Relaxed crystal structures

Rh3Be5 (I4/mmm), relaxed in PBE:
{"group": "I4/mmm", "cell": {"a": 3.912, "c": 10.682}, "sites": [["Rh", "2a", 0, 0, 0], ["Be", "2b", 0, 0, 0.5], ["Rh", "4e", 0, 0, 0.2594], ["Be", "8g", 0, 0.5, 0.1278]]}

MgRh2Be4 (I4/mmm), relaxed in PBE:
{"group": "I4/mmm", "cell": {"a": 2.89, "c": 19.049}, "sites": [["Mg", "2a", 0, 0, 0], ["Rh", "4e", 0, 0, 0.154], ["Be", "4e", 0.5, 0.5, 0.0957], ["Be", "4e", 0.5, 0.5, 0.2193]]}
